Relaxed structures from a DFT study of gaseous GaCl3(C2H4); name: trichloro(ethylene)gallium

They can include metastable forms and fragments. An ion may have rearranged or come apart. Learned potentials proposed many of the starting structures.

The neutral form of GaCl3(C2H4) (2 C, 3 Cl, 1 Ga and 4 H atoms, singlet), relaxed in ωB97X-D3(BJ):
10
pbc="F F F"
Ga 1.255 -0.026 -0.585
Cl 1.365 -2.043 -1.281
Cl 0.837 1.498 -2.025
Cl 2.506 0.498 1.067
C -0.772 0.467 0.909
C -1.201 -0.446 0.028
H -0.448 0.185 1.905
H -0.753 1.524 0.664
H -1.242 -1.5 0.278
H -1.546 -0.157 -0.96

The cation of GaCl3(C2H4) (2 C, 3 Cl, 1 Ga and 4 H atoms, charge +1, doublet), relaxed in ωB97X-D3(BJ):
10
pbc="F F F"
Ga 1.903 -0.405 -1.286
Cl 3.651 -1.387 -1.783
Cl 0.636 0.921 -2.284
Cl 1.139 -0.824 0.747
C -0.686 0.63 1.061
C -1.692 -0.126 0.457
H -0.553 0.602 2.137
H -0.235 1.457 0.525
H -2.245 -0.869 1.022
H -1.918 0 -0.597

The anion of GaCl3(C2H4) (2 C, 3 Cl, 1 Ga and 4 H atoms, charge -1, doublet), relaxed in ωB97X-D3(BJ):
10
pbc="F F F"
Ga 0.609 0.975 -0.482
Cl -0.839 1.664 -2.019
Cl 1.438 2.782 0.522
Cl 2.283 -0.048 -1.521
C -0.805 -1.427 0.181
C -0.27 -0.241 0.856
H -0.136 -2.233 -0.102
H -1.745 -1.362 -0.357
H -1.043 0.366 1.335
H 0.508 -0.477 1.587

The neutral form of GaCl2(C2H4) (2 C, 2 Cl, 1 Ga and 4 H atoms, doublet), relaxed in ωB97X-D3(BJ):
9
pbc="F F F"
Ga -0.392 -0.791 0.739
Cl 0.412 -0.913 2.708
Cl -1.9 -2.172 0.138
C 0.778 0.09 -0.743
C -0.244 1.012 -0.276
H 0.64 -0.421 -1.689
H 1.799 0.21 -0.396
H 0.034 1.808 0.406
H -1.126 1.177 -0.887

The cation of GaCl2(C2H4) (2 C, 2 Cl, 1 Ga and 4 H atoms, charge +1, singlet), relaxed in ωB97X-D3(BJ):
9
pbc="F F F"
Ga -0.463 -0.94 0.882
Cl 0.529 -0.748 2.681
Cl -1.919 -2.084 -0.029
C 0.78 0.183 -0.787
C -0.18 1.037 -0.356
H 0.608 -0.466 -1.644
H 1.771 0.181 -0.338
H 0.019 1.743 0.448
H -1.144 1.095 -0.857

The anion of GaCl2(C2H4) (2 C, 2 Cl, 1 Ga and 4 H atoms, charge -1, singlet), relaxed in ωB97X-D3(BJ):
9
pbc="F F F"
Ga 2.638 -0.012 -1.056
Cl 2.902 0.69 1.193
Cl 1.203 1.743 -1.749
C -0.795 -0.397 0.842
C -1.46 -0.406 -0.306
H 0.096 0.209 0.978
H -1.113 -1.006 1.685
H -2.348 -1.018 -0.443
H -1.123 0.196 -1.144
